Relaxed structures from a DFT study of an adatom of Se on free-standing monolayer SnSe (puckered)

They can include metastable forms and reference structures, such as a clean host or a free molecule. Learned potentials proposed many of the starting structures, and made any amorphous part.

A slab (Se51Sn50, charge +2), relaxed in HSE06:
101
Lattice="20.9809 0 0 0 22.5508 0 0 0 19" pbc="T T F"
Sn 0.098 0.054 7.361
Sn 0.077 17.924 7.369
Sn 8.388 0.043 7.527
Sn 12.527 0.062 7.49
Sn 16.636 0.265 7.469
Sn 12.542 4.584 7.483
Sn 16.748 4.636 7.459
Sn 0.003 9.049 7.536
Sn 8.359 9.014 7.542
Sn 12.573 9.082 7.523
Sn 16.776 9.068 7.512
Sn 0.019 13.498 7.507
Sn 4.231 13.52 7.523
Sn 16.783 13.532 7.522
Sn 4.24 18.072 7.526
Sn 8.406 18.091 7.545
Sn 4.244 0.14 7.587
Sn 4.167 4.52 7.624
Sn 8.395 4.58 7.55
Sn 20.973 4.606 7.601
Sn 4.19 9.041 7.56
Sn 8.398 13.581 7.563
Sn 12.572 13.559 7.559
Sn 12.591 18.143 7.568
Sn 16.784 18.072 7.573
Se 18.937 20.849 7.589
Se 10.486 2.685 7.745
Se 14.666 2.699 7.685
Se 18.846 2.781 7.717
Se 10.472 7.184 7.737
Se 14.663 7.213 7.73
Se 18.884 11.665 7.749
Se 2.15 16.146 7.721
Se 18.88 16.194 7.731
Se 2.113 20.779 7.687
Se 14.697 20.8 7.708
Se 6.292 2.702 7.797
Se 6.253 7.098 7.779
Se 2.112 7.181 7.797
Se 18.876 7.18 7.753
Se 2.12 11.65 7.752
Se 6.334 11.686 7.786
Se 10.481 11.695 7.784
Se 14.663 11.687 7.751
Se 6.29 16.211 7.777
Se 10.522 16.254 7.784
Se 14.732 16.263 7.827
Se 10.472 20.708 7.752
Se 6.275 20.757 7.785
Se 1.997 2.618 8.017
Sn 19.059 19.987 9.957
Se 16.731 0.534 10.117
Se 20.924 0.643 10.09
Se 16.752 4.951 10.149
Se 0.092 18.384 10.075
Se 8.422 0.429 10.205
Se 12.589 0.413 10.175
Se 8.416 4.935 10.234
Se 12.583 4.946 10.154
Se -0.001 9.41 10.212
Se 4.217 9.433 10.231
Se 8.374 9.382 10.221
Se 12.575 9.433 10.206
Se 16.768 9.44 10.187
Se 0.019 13.9 10.181
Se 4.219 13.91 10.202
Se 16.791 13.916 10.201
Se 8.415 13.993 10.236
Se 12.601 13.966 10.24
Se 4.171 18.516 10.2
Se 8.387 18.458 10.22
Se 12.643 18.565 10.23
Se 4.244 0.48 10.285
Se 4.156 4.892 10.301
Se 20.945 4.985 10.266
Se 16.924 18.636 10.321
Sn 10.488 2.317 10.413
Sn 14.64 2.368 10.373
Sn 18.684 2.529 10.383
Sn 6.356 6.818 10.449
Sn 10.513 6.827 10.416
Sn 14.642 6.839 10.399
Sn 18.85 6.862 10.433
Sn 2.108 11.29 10.432
Sn 10.476 11.274 10.449
Sn 14.682 11.309 10.425
Sn 18.873 11.288 10.426
Sn 2.146 15.726 10.399
Sn 18.914 15.743 10.411
Sn 6.317 15.826 10.448
Sn 2.182 20.425 10.359
Sn 10.483 20.352 10.435
Sn 14.596 20.593 10.387
Sn 6.396 2.324 10.47
Sn 2.048 6.859 10.472
Sn 6.3 11.293 10.457
Sn 14.686 15.764 10.479
Sn 10.494 15.871 10.454
Sn 6.323 20.344 10.453
Sn 2.408 2.542 10.671
Se 19.89 21.734 11.639

A slab (Se51Sn50, charge +2), relaxed in HSE06:
101
Lattice="20.9809 0 0 0 22.5508 0 0 0 19" pbc="T T F"
Sn 0.154 18.053 7.382
Sn 16.904 18.142 7.393
Sn 8.42 0.021 7.471
Sn 12.48 0.034 7.469
Sn 4.355 0.149 7.482
Sn 16.581 0.111 7.474
Sn 0.213 0.262 7.543
Sn 20.92 4.529 7.501
Sn 8.49 4.646 7.511
Sn 12.579 4.567 7.47
Sn 16.744 4.57 7.487
Sn 4.37 4.724 7.544
Sn 4.128 9.035 7.531
Sn 16.802 9.054 7.528
Sn 20.95 9.053 7.53
Sn 4.185 13.523 7.538
Sn 20.975 13.531 7.53
Sn 8.406 18.03 7.548
Sn 4.268 18.063 7.497
Sn 8.469 9.127 7.574
Sn 12.663 9.117 7.562
Sn 8.36 13.532 7.574
Sn 12.611 13.582 7.649
Sn 16.79 13.613 7.614
Sn 12.581 17.995 7.629
Se 18.6 20.476 7.559
Se 1.905 2.471 7.749
Se 10.501 2.708 7.743
Se 14.648 2.663 7.683
Se 18.835 2.681 7.688
Se 6.382 2.824 7.719
Se 6.153 7.038 7.728
Se 18.858 7.153 7.736
Se 10.54 7.284 7.744
Se 2.144 16.181 7.728
Se 18.957 16.316 7.719
Se 6.33 20.722 7.749
Se 14.582 20.742 7.699
Se 2.227 20.887 7.689
Se 2.057 7.19 7.75
Se 14.707 7.188 7.763
Se 10.415 11.581 7.774
Se 2.063 11.662 7.766
Se 6.276 11.674 7.796
Se 14.712 11.746 7.819
Se 18.862 11.712 7.806
Se 6.284 16.156 7.758
Se 10.479 16.151 7.835
Se 10.441 20.673 7.754
Se 14.642 16.165 8.086
Sn 19.441 20.451 9.928
Se 8.406 0.465 10.139
Se 16.693 0.484 10.123
Se 12.599 4.945 10.144
Se 16.43 18.263 10.147
Se 0.23 18.585 10.079
Se 12.549 0.394 10.154
Se 4.31 0.567 10.166
Se 4.031 4.756 10.225
Se 16.777 4.866 10.18
Se 20.938 4.925 10.17
Se 8.461 5.031 10.199
Se 4.149 9.419 10.209
Se 16.798 9.419 10.208
Se 20.956 9.387 10.211
Se 4.165 13.909 10.218
Se 20.958 13.985 10.201
Se 8.367 18.411 10.221
Se 4.247 18.488 10.164
Se 20.681 0.114 10.298
Se 8.262 9.277 10.25
Se 12.635 9.466 10.252
Se 12.448 13.76 10.333
Se 8.348 13.922 10.251
Se 16.84 13.968 10.305
Se 12.489 18.505 10.277
Sn 10.493 2.304 10.41
Sn 14.611 2.327 10.371
Sn 6.427 2.408 10.395
Sn 18.68 2.37 10.354
Sn 2.333 2.512 10.406
Sn 2.02 6.781 10.422
Sn 14.694 6.78 10.425
Sn 18.867 6.794 10.411
Sn 6.434 6.921 10.403
Sn 10.574 6.862 10.423
Sn 2.063 11.276 10.441
Sn 10.537 11.298 10.446
Sn 2.13 15.771 10.405
Sn 6.276 15.802 10.438
Sn 18.9 15.875 10.409
Sn 6.357 20.333 10.421
Sn 10.413 20.347 10.444
Sn 14.484 20.425 10.381
Sn 2.365 20.508 10.357
Sn 6.231 11.255 10.464
Sn 14.749 11.301 10.487
Sn 18.888 11.278 10.474
Sn 10.416 15.77 10.504
Sn 14.605 15.607 10.709
Se 17.739 19.588 11.618

A slab (Se51Sn50, charge +1, net moment 1 μB), relaxed in HSE06:
101
Lattice="20.9809 0 0 0 22.5508 0 0 0 19" pbc="T T F"
Sn 16.693 0.171 7.235
Sn 12.56 4.562 7.23
Sn 16.78 4.571 7.248
Sn 0.036 17.974 7.161
Sn 8.381 0.035 7.269
Sn 12.55 0.048 7.258
Sn 0.06 0.111 7.266
Sn 4.21 0.064 7.277
Sn 8.391 4.543 7.263
Sn 4.209 4.558 7.261
Sn 20.972 4.572 7.278
Sn 0.003 9.043 7.256
Sn 4.204 9.045 7.26
Sn 8.39 9.047 7.258
Sn 16.777 9.047 7.255
Sn 12.581 9.054 7.261
Sn 0.01 13.516 7.253
Sn 4.22 13.54 7.256
Sn 16.778 13.533 7.268
Sn 8.402 13.593 7.294
Sn 12.585 13.568 7.294
Sn 4.207 18.095 7.291
Sn 8.395 18.092 7.291
Sn 12.589 18.131 7.319
Sn 16.784 18.069 7.325
Se 14.669 2.686 7.434
Se 2.102 2.686 7.498
Se 6.291 2.67 7.471
Se 10.489 2.66 7.461
Se 18.875 2.706 7.501
Se 2.11 7.181 7.471
Se 6.303 7.161 7.463
Se 10.478 7.179 7.458
Se 14.674 7.184 7.46
Se 18.879 7.173 7.464
Se 2.115 11.664 7.463
Se 6.322 11.702 7.487
Se 10.495 11.717 7.495
Se 14.669 11.681 7.482
Se 18.878 11.671 7.471
Se 2.113 16.174 7.471
Se 6.279 16.221 7.496
Se 10.515 16.239 7.512
Se 18.874 16.182 7.477
Se 14.72 16.251 7.548
Se 6.283 20.716 7.492
Se 10.476 20.706 7.486
Se 2.08 20.753 7.461
Se 14.696 20.755 7.471
Se 18.905 20.826 7.508
Se 8.391 0.428 9.937
Se 12.587 0.407 9.932
Se 0.022 0.527 9.933
Se 16.72 0.49 9.872
Se -0.001 4.942 9.943
Se 4.194 4.924 9.934
Se 8.397 4.911 9.936
Se 12.574 4.934 9.896
Se 16.77 4.929 9.92
Se 0.004 9.413 9.927
Se 4.219 9.425 9.929
Se 8.396 9.423 9.93
Se 12.574 9.424 9.935
Se 16.777 9.418 9.927
Se 0.016 13.893 9.926
Se 4.209 13.923 9.93
Se 16.783 13.91 9.944
Se 0.044 18.388 9.854
Sn 18.975 19.981 9.914
Se 4.192 0.433 9.954
Se 8.402 13.985 9.964
Se 12.598 13.96 9.971
Se 4.158 18.501 9.958
Se 8.381 18.457 9.961
Se 12.62 18.538 9.98
Sn 6.316 2.309 10.142
Sn 10.473 2.306 10.13
Sn 14.663 2.346 10.115
Sn 2.091 6.816 10.143
Sn 6.309 6.796 10.132
Sn 10.491 6.802 10.129
Sn 14.669 6.803 10.129
Sn 18.873 6.81 10.136
Sn 2.109 11.282 10.134
Sn 14.682 11.284 10.149
Sn 18.881 11.276 10.142
Sn 2.13 15.741 10.14
Sn 18.903 15.738 10.15
Se 16.849 18.53 10.057
Sn 2.12 20.424 10.135
Sn 14.616 20.531 10.148
Sn 18.819 2.334 10.174
Sn 2.193 2.4 10.172
Sn 6.304 11.295 10.153
Sn 10.486 11.29 10.159
Sn 6.302 15.835 10.162
Sn 14.681 15.763 10.199
Sn 10.488 15.858 10.176
Sn 6.29 20.339 10.162
Sn 10.475 20.352 10.163
Se 19.515 21.439 11.839

A slab (Se51Sn50, charge +1, net moment 1 μB), relaxed in HSE06:
101
Lattice="20.9809 0 0 0 22.5508 0 0 0 19" pbc="T T F"
Se 18.484 19.659 7.382
Sn 0.023 17.963 8.322
Sn 0.275 0.358 8.445
Sn 4.278 0.072 8.53
Sn 4.193 18.007 8.528
Sn 8.396 0.031 8.577
Sn 12.552 0.054 8.573
Sn 16.562 0.337 8.553
Sn 4.274 4.609 8.632
Sn 8.412 4.578 8.65
Sn 16.755 4.64 8.632
Sn 20.97 4.637 8.613
Sn 0.011 9.052 8.634
Sn 4.215 9.058 8.649
Sn 16.769 9.054 8.643
Sn 0.036 13.479 8.58
Sn 8.388 13.546 8.63
Sn 16.777 13.479 8.571
Sn 4.206 13.557 8.615
Sn 16.827 17.848 8.611
Sn 8.386 18.071 8.578
Sn 12.554 18.101 8.566
Se 2.117 20.82 8.648
Sn 12.529 4.607 8.651
Sn 8.391 9.063 8.666
Sn 12.571 9.07 8.667
Sn 12.584 13.551 8.655
Se 14.607 16.104 8.73
Se 18.895 16.077 8.671
Se 14.704 20.779 8.735
Se 2.107 2.716 8.8
Se 6.32 2.704 8.816
Se 10.488 2.688 8.834
Se 18.86 2.771 8.778
Se 2.118 7.191 8.845
Se 18.878 7.176 8.844
Se 2.124 11.643 8.827
Se 18.887 11.639 8.818
Se 14.663 11.654 8.845
Se 2.15 16.083 8.787
Se 6.292 16.182 8.789
Se 10.504 16.215 8.8
Se 6.311 20.705 8.76
Se 10.487 20.701 8.778
Se 14.649 2.735 8.871
Se 6.297 7.162 8.862
Se 10.483 7.187 8.881
Se 14.662 7.197 8.868
Se 6.319 11.674 8.866
Se 10.479 11.677 8.865
Se 18.868 21.236 9.051
Se 20.943 18.5 10.977
Se 20.961 0.475 11.117
Se 16.87 18.54 11.136
Se 4.194 0.41 11.209
Se 16.746 0.527 11.232
Se 0.006 13.915 11.241
Se 16.793 13.948 11.231
Se 4.143 18.488 11.177
Se 8.381 18.452 11.243
Se 12.633 18.501 11.226
Se 8.391 0.394 11.25
Se 12.595 0.39 11.253
Se 0.008 4.936 11.287
Se 4.197 4.904 11.302
Se 8.394 4.909 11.33
Se 12.566 4.942 11.321
Se 16.772 4.942 11.309
Se 0.007 9.421 11.304
Se 4.209 9.432 11.322
Se 8.387 9.415 11.338
Se 12.577 9.446 11.341
Se 16.784 9.424 11.311
Se 4.206 13.93 11.288
Se 12.583 13.947 11.322
Se 8.396 13.994 11.294
Sn 2.081 20.394 11.307
Sn 18.873 2.377 11.435
Sn 14.663 15.793 11.432
Sn 18.915 15.774 11.388
Sn 6.268 20.326 11.428
Sn 14.664 20.445 11.388
Sn 2.118 2.307 11.469
Sn 6.3 2.276 11.477
Sn 10.476 2.267 11.491
Sn 14.641 2.341 11.543
Sn 2.111 6.801 11.511
Sn 6.305 6.783 11.533
Sn 14.664 6.813 11.535
Sn 18.882 6.813 11.516
Sn 2.111 11.294 11.505
Sn 6.298 11.304 11.532
Sn 10.476 11.303 11.535
Sn 14.685 11.298 11.521
Sn 18.889 11.292 11.496
Sn 2.127 15.784 11.457
Sn 6.293 15.843 11.467
Sn 10.478 15.864 11.476
Sn 10.486 20.331 11.45
Sn 10.471 6.806 11.552
Sn 18.961 20.246 11.618

A slab (Se51Sn50, charge +1, net moment 1 μB), relaxed in HSE06:
101
Lattice="20.9809 0 0 0 22.5508 0 0 0 19" pbc="T T F"
Se 18.435 19.675 7.371
Sn 0.03 17.977 8.362
Sn 0.277 0.355 8.456
Sn 4.197 18.024 8.539
Sn 8.4 0.033 8.593
Sn 4.28 0.074 8.551
Sn 12.554 0.054 8.589
Sn 16.572 0.326 8.575
Sn 4.274 4.603 8.641
Sn 16.753 4.634 8.641
Sn 20.968 4.631 8.624
Sn 0.01 9.047 8.636
Sn 16.77 9.049 8.644
Sn 4.213 9.051 8.649
Sn 0.035 13.478 8.578
Sn 8.388 13.55 8.628
Sn 16.78 13.481 8.575
Sn 4.207 13.552 8.609
Sn 16.828 17.845 8.615
Sn 8.386 18.073 8.584
Sn 12.555 18.101 8.573
Sn 8.413 4.574 8.658
Sn 12.531 4.6 8.657
Sn 8.391 9.056 8.665
Sn 12.571 9.067 8.667
Sn 12.583 13.547 8.652
Se 14.605 16.104 8.732
Se 18.9 16.082 8.691
Se 2.12 20.818 8.668
Se 2.106 2.708 8.814
Se 6.321 2.7 8.829
Se 10.488 2.684 8.849
Se 18.859 2.765 8.79
Se 2.116 7.185 8.848
Se 18.879 7.171 8.848
Se 2.123 11.641 8.826
Se 18.887 11.64 8.818
Se 14.665 11.654 8.842
Se 2.14 16.105 8.786
Se 6.288 16.189 8.79
Se 10.503 16.215 8.804
Se 6.312 20.706 8.775
Se 10.488 20.7 8.79
Se 14.701 20.778 8.752
Se 14.651 2.729 8.881
Se 6.295 7.157 8.866
Se 10.482 7.185 8.883
Se 14.662 7.195 8.871
Se 6.315 11.677 8.861
Se 10.475 11.677 8.861
Se 18.875 21.222 9.06
Se 20.948 18.492 11.025
Se 20.958 0.469 11.128
Se 16.868 18.534 11.142
Se 4.196 0.411 11.23
Se 0.007 13.916 11.24
Se 16.79 13.943 11.235
Se 4.145 18.487 11.191
Se 12.631 18.494 11.235
Se 8.392 0.393 11.267
Se 12.594 0.388 11.27
Se 16.743 0.525 11.254
Se 0.007 4.936 11.298
Se 4.195 4.901 11.31
Se 8.393 4.912 11.337
Se 12.566 4.944 11.327
Se 16.771 4.942 11.317
Se 0.007 9.421 11.304
Se 4.209 9.431 11.319
Se 8.382 9.417 11.335
Se 12.575 9.448 11.34
Se 16.784 9.425 11.311
Se 4.2 13.934 11.28
Se 12.58 13.942 11.32
Se 8.392 13.992 11.291
Se 8.381 18.448 11.252
Sn 2.084 20.394 11.328
Sn 18.871 2.373 11.447
Sn 14.66 15.787 11.435
Sn 18.914 15.77 11.404
Sn 6.272 20.324 11.443
Sn 14.663 20.438 11.403
Sn 2.116 2.304 11.482
Sn 6.303 2.278 11.492
Sn 10.478 2.265 11.507
Sn 2.11 6.799 11.516
Sn 6.304 6.782 11.539
Sn 14.664 6.814 11.54
Sn 18.88 6.813 11.521
Sn 2.111 11.293 11.504
Sn 6.296 11.304 11.529
Sn 10.473 11.304 11.532
Sn 14.685 11.3 11.518
Sn 18.89 11.291 11.496
Sn 2.125 15.788 11.457
Sn 6.289 15.843 11.467
Sn 10.477 15.859 11.478
Sn 10.486 20.328 11.461
Sn 14.639 2.341 11.554
Sn 10.473 6.807 11.555
Sn 18.954 20.239 11.629

A slab (Se51Sn50), relaxed in HSE06:
101
Lattice="20.9809 0 0 0 22.5508 0 0 0 19" pbc="T T F"
Sn 0.036 0.167 7.033
Sn 16.747 0.161 7.027
Sn 4.208 0.032 7.09
Sn 8.393 0.033 7.067
Sn 12.577 0.028 7.086
Sn 8.395 4.546 7.061
Sn 4.194 4.57 7.064
Sn 12.595 4.566 7.062
Sn 4.161 9.037 7.081
Sn 12.625 9.035 7.08
Sn 16.799 9.007 7.123
Sn 20.967 9.008 7.124
Sn 8.394 9.055 7.06
Sn 16.787 13.544 7.118
Sn 20.975 13.545 7.118
Sn 4.192 13.564 7.09
Sn 8.393 13.606 7.082
Sn 12.592 13.562 7.089
Sn 4.187 18.119 7.104
Sn 8.392 18.064 7.071
Sn 12.596 18.117 7.103
Sn 16.782 18.09 7.137
Sn 20.976 18.093 7.137
Sn 16.934 4.379 7.215
Sn 20.833 4.382 7.217
Se 2.103 2.669 7.288
Se 6.291 2.68 7.261
Se 10.495 2.678 7.261
Se 14.685 2.665 7.286
Se 2.087 7.164 7.32
Se 6.294 7.186 7.258
Se 10.49 7.184 7.257
Se 14.699 7.161 7.319
Se 2.092 11.687 7.3
Se 6.286 11.723 7.274
Se 10.496 11.721 7.274
Se 14.692 11.684 7.3
Se 18.882 11.684 7.324
Se 2.052 16.25 7.34
Se 6.274 16.208 7.271
Se 10.508 16.207 7.271
Se 14.729 16.245 7.342
Se 18.882 16.224 7.346
Se 2.097 20.734 7.312
Se 6.3 20.703 7.274
Se 10.484 20.7 7.274
Se 14.688 20.729 7.313
Se 18.884 7.143 7.358
Se 18.887 20.853 7.464
Se 18.884 2.515 7.811
Se 0.227 0.362 9.664
Se 8.393 0.426 9.727
Se 16.56 0.355 9.658
Se 4.211 4.929 9.726
Se 8.393 4.93 9.727
Se 12.576 4.926 9.724
Se 4.217 9.444 9.742
Se 8.392 9.444 9.722
Se 12.567 9.442 9.741
Se 8.391 13.98 9.742
Se 8.391 18.432 9.738
Se 4.229 0.417 9.757
Se 12.558 0.414 9.754
Se 16.763 4.915 9.848
Se 0.007 9.423 9.788
Se 16.778 9.421 9.787
Se 0.008 13.927 9.788
Se 16.775 13.925 9.788
Se 4.188 13.96 9.76
Se 12.593 13.957 9.759
Se 4.199 18.477 9.758
Se 12.584 18.474 9.756
Se 20.959 18.504 9.85
Sn 6.321 2.311 9.927
Sn 10.469 2.309 9.927
Se 0.025 4.917 9.85
Sn 6.294 6.805 9.924
Sn 10.496 6.803 9.923
Sn 6.3 11.314 9.935
Sn 10.487 11.313 9.936
Sn 6.3 15.863 9.938
Sn 10.484 15.862 9.939
Se 16.806 18.501 9.851
Sn 18.879 20.071 9.91
Sn 6.3 20.321 9.943
Sn 10.485 20.319 9.943
Sn 2.158 2.347 9.956
Sn 14.629 2.341 9.953
Sn 18.883 6.746 10.029
Sn 2.075 6.781 9.99
Sn 14.711 6.778 9.989
Sn 2.106 11.289 9.965
Sn 14.678 11.286 9.965
Sn 18.882 11.275 9.988
Sn 2.122 15.783 9.992
Sn 14.659 15.781 9.995
Sn 18.88 15.761 10.005
Sn 2.14 20.48 9.999
Sn 14.642 20.479 10.001
Sn 18.88 1.431 10.715
Se 18.888 21.415 11.973

A slab (Se51Sn50, charge -1, net moment 1 μB), relaxed in r2SCAN+rVV10:
101
Lattice="20.8404 0 0 0 22.4615 0 0 0 19" pbc="T T F"
Sn 16.721 22.402 6.654
Sn 20.794 22.402 6.653
Sn 4.138 -0.001 6.775
Sn 8.337 0.031 6.788
Sn 12.536 -0.001 6.775
Sn 4.154 4.524 6.785
Sn 8.337 4.517 6.784
Sn 12.52 4.523 6.785
Sn 16.691 4.485 6.776
Sn 20.822 4.485 6.776
Sn 4.164 9.023 6.795
Sn 8.337 9.039 6.806
Sn 12.51 9.023 6.795
Sn 16.676 9.026 6.795
Sn 20.838 9.026 6.795
Sn 0 13.538 6.804
Sn 4.16 13.535 6.804
Sn 8.337 13.517 6.8
Sn 12.514 13.535 6.804
Sn 16.674 13.537 6.804
Sn 4.15 17.998 6.794
Sn 8.337 17.994 6.794
Sn 12.523 17.998 6.793
Sn 16.708 18.049 6.8
Sn 20.806 18.049 6.801
Se 18.758 20.583 6.84
Se 2.088 2.661 7.015
Se 6.248 2.658 7.028
Se 10.426 2.658 7.028
Se 14.586 2.66 7.015
Se 2.079 7.158 7.039
Se 6.254 7.164 7.043
Se 10.42 7.164 7.043
Se 14.595 7.158 7.04
Se 18.757 7.163 7.038
Se 2.082 11.66 7.047
Se 6.249 11.651 7.044
Se 10.425 11.651 7.044
Se 14.591 11.66 7.047
Se 18.757 11.663 7.047
Se 2.08 16.139 7.04
Se 14.594 16.139 7.039
Se 18.757 16.143 7.048
Se 2.079 20.583 7.04
Se 6.252 20.628 7.035
Se 10.422 20.628 7.035
Se 14.595 20.583 7.04
Se 18.757 2.619 7.056
Se 6.256 16.132 7.051
Se 10.417 16.132 7.051
Se 16.684 0.32 9.333
Se 20.83 0.32 9.333
Se 4.155 0.401 9.432
Se 8.337 0.42 9.448
Se 12.518 0.401 9.432
Se 4.162 4.901 9.449
Se 8.337 4.902 9.446
Se 12.512 4.901 9.449
Se 16.68 4.89 9.436
Se 20.834 4.891 9.437
Se -0.002 9.41 9.457
Se 4.163 9.404 9.456
Se 8.337 9.411 9.467
Se 12.51 9.404 9.456
Se 16.675 9.41 9.457
Se 0.001 13.905 9.465
Se 4.166 13.9 9.464
Se 8.337 13.888 9.463
Se 12.507 13.899 9.464
Se 16.673 13.905 9.465
Se -0.002 18.348 9.473
Se 16.675 18.347 9.471
Se 4.164 18.381 9.456
Se 8.337 18.389 9.453
Se 12.51 18.381 9.455
Sn 18.757 2.124 9.726
Sn 2.023 2.213 9.671
Sn 14.651 2.212 9.671
Sn 6.234 2.271 9.689
Sn 10.44 2.271 9.689
Sn 18.757 6.748 9.698
Sn 2.068 6.754 9.701
Sn 6.245 6.765 9.702
Sn 10.429 6.765 9.702
Sn 14.606 6.753 9.701
Sn 2.082 11.277 9.709
Sn 6.246 11.277 9.707
Sn 10.428 11.277 9.707
Sn 14.592 11.277 9.709
Sn 18.757 11.28 9.708
Sn 2.066 15.794 9.71
Sn 6.246 15.758 9.714
Sn 10.427 15.759 9.714
Sn 14.608 15.794 9.708
Sn 18.757 15.792 9.724
Sn 2.028 20.239 9.732
Sn 6.238 20.244 9.7
Sn 10.435 20.244 9.7
Sn 14.646 20.239 9.732
Sn 18.756 20.19 9.943
Se 18.754 20.521 12.347

A slab (Se51Sn50, charge -2), relaxed in r2SCAN+rVV10:
101
Lattice="20.8404 0 0 0 22.4615 0 0 0 19" pbc="T T F"
Se 18.759 20.629 6.599
Sn 16.828 0.054 6.756
Sn 20.691 0.053 6.756
Se 18.758 2.507 6.781
Sn 16.764 4.358 6.85
Sn 20.75 4.359 6.85
Sn 8.337 0.021 7.007
Sn 4.129 4.503 6.977
Sn 8.337 4.525 6.989
Sn 12.546 4.502 6.976
Sn 4.139 9.027 7.017
Sn 8.338 9.037 7.032
Sn 12.536 9.026 7.017
Sn 16.685 9.006 6.981
Sn 20.829 9.005 6.981
Sn 8.338 13.547 7.046
Sn 4.16 13.551 7.044
Sn 12.515 13.552 7.044
Sn 20.837 13.569 7.05
Sn 4.133 18.047 7.044
Sn 8.338 17.996 7.035
Sn 12.543 18.05 7.044
Sn 4.111 22.438 6.985
Sn 12.565 22.437 6.986
Sn 16.678 13.569 7.05
Sn 16.699 18.099 7.114
Sn 20.819 18.097 7.114
Se 2.088 2.609 7.165
Se 14.586 2.607 7.166
Se 6.249 2.669 7.215
Se 10.426 2.668 7.216
Se 18.757 7.14 7.175
Se 2.071 7.156 7.214
Se 6.239 7.166 7.236
Se 10.436 7.166 7.237
Se 14.603 7.156 7.214
Se 2.072 11.681 7.261
Se 6.252 11.66 7.258
Se 10.424 11.66 7.258
Se 14.603 11.682 7.261
Se 18.757 11.69 7.257
Se 6.254 16.139 7.274
Se 10.421 16.14 7.274
Se 2.08 16.162 7.281
Se 14.595 16.165 7.279
Se 18.758 16.18 7.303
Se 2.067 20.592 7.263
Se 6.259 20.622 7.262
Se 10.415 20.622 7.262
Se 14.61 20.592 7.263
Se 16.731 0.273 9.479
Se 20.785 0.272 9.479
Se 16.731 4.771 9.54
Se 20.783 4.773 9.54
Se 4.14 0.428 9.634
Se 12.535 0.426 9.635
Se 4.129 4.875 9.638
Se 8.337 4.919 9.647
Se 12.546 4.875 9.637
Se 16.686 9.395 9.643
Se 20.829 9.395 9.644
Se 8.337 0.441 9.656
Se 4.15 9.399 9.675
Se 8.338 9.398 9.69
Se 12.526 9.399 9.675
Se 0.001 13.923 9.711
Se 4.164 13.901 9.7
Se 8.338 13.893 9.706
Se 12.513 13.903 9.699
Se 16.674 13.924 9.711
Se 4.172 18.393 9.699
Se 8.338 18.393 9.696
Se 12.502 18.394 9.699
Sn 1.935 2.209 9.821
Sn 14.739 2.208 9.821
Sn 18.756 6.628 9.829
Se 0.026 18.364 9.792
Se 16.651 18.363 9.791
Sn 6.219 2.281 9.875
Sn 10.456 2.28 9.875
Sn 1.964 6.657 9.859
Sn 14.709 6.656 9.859
Sn 6.214 6.756 9.887
Sn 10.461 6.756 9.888
Sn 2.064 11.261 9.913
Sn 6.236 11.273 9.913
Sn 10.44 11.274 9.913
Sn 14.61 11.262 9.913
Sn 18.757 11.257 9.906
Sn 2.066 15.822 9.947
Sn 6.24 15.773 9.931
Sn 10.436 15.773 9.931
Sn 14.61 15.826 9.946
Sn 6.234 20.247 9.924
Sn 10.44 20.249 9.924
Sn 18.758 20.353 9.871
Sn 18.758 15.799 9.959
Sn 2.01 20.311 9.954
Sn 14.665 20.31 9.955
Sn 18.758 1.166 11.2
Se 18.757 21.333 12.401

A slab (Se51Sn50, charge -2), relaxed in r2SCAN+rVV10:
101
Lattice="20.8404 0 0 0 22.4615 0 0 0 19" pbc="T T F"
Se 2.112 2.496 6.64
Sn 0.033 4.27 6.555
Se 18.738 2.555 6.658
Sn 4.091 4.366 6.756
Sn 16.755 4.433 6.798
Sn 0.062 0.255 6.873
Sn 8.308 4.488 6.878
Sn 12.545 4.505 6.901
Sn 0.003 8.97 6.859
Sn 4.153 9.003 6.867
Sn 8.321 9.029 6.894
Sn 16.715 9.001 6.912
Sn 12.507 9.051 6.9
Sn 16.683 13.534 6.935
Sn 0.004 13.554 6.933
Sn 4.16 13.551 6.921
Sn 8.326 13.582 6.945
Sn 8.344 22.434 6.898
Sn 12.529 22.449 6.932
Sn 4.094 0.106 6.99
Sn 12.51 13.581 6.962
Sn 12.532 18.012 6.955
Sn 4.144 18.1 6.96
Sn 8.314 18.055 6.965
Sn 16.707 18.095 6.99
Sn 20.828 18.086 6.967
Sn 16.756 0.09 7.06
Se 6.255 2.596 7.107
Se 10.433 2.672 7.127
Se 2.086 7.126 7.053
Se 18.787 7.103 7.127
Se 6.253 7.167 7.092
Se 10.42 7.166 7.112
Se 14.583 7.196 7.107
Se 2.079 11.68 7.139
Se 6.237 11.675 7.139
Se 10.446 16.097 7.146
Se 6.305 20.572 7.136
Se 14.609 2.628 7.164
Se 14.618 11.647 7.153
Se 10.415 11.716 7.153
Se 18.775 11.676 7.154
Se 2.075 16.197 7.178
Se 6.212 16.194 7.177
Se 14.642 16.172 7.199
Se 18.761 16.18 7.194
Se 10.445 20.59 7.193
Se 14.58 20.601 7.206
Se 2.048 20.674 7.154
Se 18.797 20.687 7.235
Se 0.049 4.657 9.289
Se 4.13 4.795 9.438
Se 20.812 0.54 9.539
Se 8.319 4.905 9.527
Se 12.511 4.932 9.55
Se 16.691 4.884 9.495
Se 0.017 9.382 9.516
Se 4.147 9.37 9.533
Se 4.223 0.294 9.64
Se 8.361 0.412 9.551
Se 12.486 0.425 9.586
Se 8.328 9.414 9.552
Se 12.496 9.422 9.562
Se 16.717 9.363 9.575
Se 0.011 13.92 9.596
Se 4.153 13.918 9.578
Se 8.3 13.928 9.605
Se 12.535 13.898 9.618
Se 16.699 13.895 9.597
Se 8.357 18.33 9.613
Se 12.504 18.337 9.615
Se 0.001 18.414 9.624
Se 4.131 18.48 9.619
Se 16.601 0.321 9.747
Sn 2.07 6.595 9.689
Sn 6.157 6.686 9.741
Se 16.697 18.434 9.655
Sn 6.183 2.198 9.788
Sn 14.587 2.246 9.838
Sn 10.407 2.294 9.789
Sn 18.819 6.607 9.771
Sn 10.398 6.775 9.767
Sn 14.635 6.768 9.761
Sn 2.079 11.239 9.791
Sn 18.79 11.235 9.805
Sn 6.224 11.257 9.788
Sn 10.408 11.291 9.804
Sn 14.613 11.261 9.802
Sn 2.08 15.803 9.831
Sn 6.236 15.806 9.832
Sn 10.4 15.838 9.812
Sn 18.768 15.785 9.845
Sn 2.056 20.359 9.82
Sn 6.137 20.449 9.818
Sn 14.602 15.763 9.852
Sn 10.4 20.174 9.856
Sn 14.608 20.289 9.873
Sn 18.775 20.33 9.892
Sn 18.752 2.326 9.988
Sn 1.205 2.539 10.975
Se 19.917 2.44 12.445
